Relaxed surfaces of NbSb3Ni12 (Pmm2)

Miller indices refer to the conventional cell with roughly a = 10.5 Å, b = 4.2 Å, c = 4.5 Å. A slab's termination, or an adsorbate's site, needn't be the most stable one. Unless it was free, the lattice is the bulk crystal's, which may come from another functional.

A (001) slab (3 Nb, 36 Ni and 9 Sb atoms), relaxed in r2SCAN with the first 16 atoms held:
48
Lattice="4.2328 0 0 0 10.4172 0 0 0 26.7907" pbc="T T F"
Nb 0 0 11.89
Ni 0 2.566 11.962
Sb 0 5.209 11.961
Ni 0 7.852 11.962
Ni 2.116 1.282 12.649
Ni 2.116 9.135 12.649
Ni 2.116 3.889 12.666
Ni 2.116 6.529 12.666
Ni 0 1.281 14.118
Ni 0 9.136 14.118
Ni 0 3.881 14.167
Ni 0 6.536 14.167
Ni 2.116 0 14.815
Sb 2.116 2.564 14.9
Ni 2.116 5.209 14.857
Sb 2.116 7.853 14.9
Sb 0 5.209 7.368
Nb 0 0 7.527
Ni 0 2.523 7.568
Ni 0 7.894 7.568
Ni 2.116 1.326 8.132
Ni 2.116 9.091 8.132
Ni 2.116 3.865 8.152
Ni 2.116 6.552 8.152
Ni 0 1.277 9.65
Ni 0 9.14 9.65
Ni 0 3.924 9.651
Ni 0 6.494 9.651
Ni 2.116 0 10.299
Ni 2.116 5.209 10.334
Sb 2.116 2.581 10.409
Sb 2.116 7.836 10.409
Nb 0 0 16.448
Sb 0 5.209 16.431
Ni 0 2.572 16.477
Ni 0 7.845 16.477
Ni 2.116 1.323 17.127
Ni 2.116 9.094 17.127
Ni 2.116 3.878 17.154
Ni 2.116 6.539 17.154
Ni 0 1.287 18.61
Ni 0 3.915 18.645
Ni 0 6.502 18.645
Ni 0 9.13 18.61
Ni 2.116 0 19.091
Ni 2.116 5.209 19.177
Sb 2.116 2.607 19.458
Sb 2.116 7.81 19.458

A (100) slab (2 Nb, 24 Ni and 6 Sb atoms), relaxed in r2SCAN:
32
Lattice="4.2328 0 0 0 9.0005 0 0 0 25.1972" pbc="T T F"
Sb 0 2.965 7.354
Ni 2.116 1.545 7.686
Ni 0 0.698 8.716
Ni 2.116 3.732 8.78
Ni 0 5.09 8.839
Ni 2.116 8.436 8.886
Sb 2.116 6.076 9.78
Ni 0 7.575 9.952
Ni 0 3.016 10.072
Sb 2.116 1.536 10.189
Ni 2.116 3.794 11.312
Ni 0 5.229 11.29
Ni 0 0.695 11.364
Ni 2.116 8.226 11.363
Ni 2.116 5.91 12.457
Nb 0 2.981 12.625
Nb 0 7.481 12.572
Ni 2.116 1.409 12.74
Ni 2.116 3.726 13.834
Ni 0 5.195 13.834
Ni 0 0.729 13.907
Ni 2.116 8.294 13.885
Sb 2.116 6.037 15.008
Ni 0 7.516 15.125
Ni 0 3.075 15.245
Sb 2.116 1.576 15.417
Ni 2.116 3.936 16.311
Ni 0 0.59 16.358
Ni 2.116 8.232 16.417
Ni 0 5.198 16.481
Ni 2.116 6.045 17.511
Sb 0 7.465 17.843

A (010) slab (3 Nb, 36 Ni and 9 Sb atoms), relaxed in r2SCAN with the first 16 atoms held:
48
Lattice="4.5002 0 0 0 10.4172 0 0 0 25.3621" pbc="T T F"
Nb 2.987 0 11.623
Ni 0.715 1.281 11.623
Ni 3.059 2.566 11.623
Ni 0.764 3.881 11.623
Sb 3.058 5.209 11.623
Ni 0.764 6.536 11.623
Ni 3.059 7.852 11.623
Ni 0.715 9.136 11.623
Ni 1.412 0 13.739
Ni 3.746 1.282 13.739
Sb 1.497 2.564 13.739
Ni 3.763 3.889 13.739
Ni 1.454 5.209 13.739
Ni 3.763 6.529 13.739
Sb 1.497 7.853 13.739
Ni 3.746 9.135 13.739
Sb 3.012 5.209 7.225
Nb 3.021 0 7.437
Ni 0.756 1.312 7.437
Ni 3.031 2.527 7.443
Ni 0.755 3.842 7.448
Ni 0.755 6.575 7.448
Ni 3.031 7.89 7.443
Ni 0.756 9.105 7.437
Ni 1.456 0 9.495
Ni 3.753 1.273 9.509
Sb 1.49 2.584 9.534
Ni 3.734 3.928 9.484
Ni 1.439 5.209 9.506
Ni 3.734 6.489 9.484
Sb 1.49 7.833 9.534
Ni 3.753 9.145 9.509
Sb 3.065 5.209 15.821
Nb 3.017 0 15.87
Ni 0.744 1.306 15.875
Ni 3.063 2.572 15.851
Ni 0.781 3.859 15.852
Ni 0.781 6.558 15.852
Ni 3.063 7.845 15.851
Ni 0.744 9.111 15.875
Ni 1.444 0 17.878
Ni 3.723 1.252 17.897
Ni 3.761 3.934 17.886
Ni 1.471 5.209 17.861
Ni 3.761 6.483 17.886
Ni 3.723 9.166 17.897
Sb 1.505 2.592 18.118
Sb 1.505 7.826 18.118

A (301) slab (4 Nb, 48 Ni and 12 Sb atoms), relaxed in r2SCAN with the first 24 atoms held:
64
Lattice="4.2328 0 0 0 17.0525 0 0 0 25.9544" pbc="T T F"
Ni 0 2.111 11.038
Ni 2.116 8.658 11.129
Ni 0 4.751 11.452
Ni 2.116 11.293 11.494
Ni 0 7.301 11.758
Sb 2.116 13.871 11.811
Sb 0 9.928 12.108
Ni 2.116 16.434 12.169
Ni 0 12.486 12.406
Ni 2.116 1.88 12.478
Ni 0 15.106 12.766
Ni 2.116 4.511 12.888
Ni 0 0.546 13.066
Sb 2.116 7.077 13.249
Nb 0 3.127 13.44
Ni 2.116 9.68 13.584
Ni 0 5.674 13.787
Ni 2.116 12.221 13.878
Ni 0 8.314 14.202
Ni 2.116 14.856 14.244
Ni 0 10.864 14.507
Sb 2.116 0.381 14.56
Ni 2.116 2.945 14.918
Sb 0 13.491 14.858
Sb 2.116 0.013 7.611
Ni 2.116 14.443 7.655
Nb 0 13.195 8.043
Ni 2.116 2.523 8.294
Ni 0 15.654 8.363
Ni 2.116 5.002 8.601
Ni 0 1.207 8.678
Ni 0 3.67 8.906
Ni 2.116 7.686 8.947
Sb 2.116 10.263 8.927
Sb 0 6.354 9.112
Ni 2.116 12.79 9.44
Ni 0 8.911 9.748
Ni 2.116 15.422 9.796
Ni 0 11.505 9.918
Ni 2.116 0.903 10.145
Ni 0 14.01 10.307
Sb 2.116 3.513 10.56
Nb 0 16.649 10.702
Ni 2.116 6.131 10.887
Ni 0 16.077 15.15
Ni 2.116 5.366 15.259
Ni 0 1.579 15.467
Ni 2.116 8.048 15.556
Ni 0 4.073 15.782
Nb 0 6.691 16.175
Sb 2.116 10.71 16.204
Ni 2.116 13.339 16.445
Ni 0 9.282 16.503
Ni 2.116 15.75 16.625
Ni 0 12.028 16.832
Ni 2.116 1.265 16.931
Ni 0 14.489 17.135
Sb 2.116 3.793 17.553
Ni 0 2.488 17.68
Ni 2.116 6.347 17.707
Sb 0 16.965 17.698
Ni 2.116 8.638 17.771
Ni 0 5.138 18.102
Ni 0 7.591 18.331
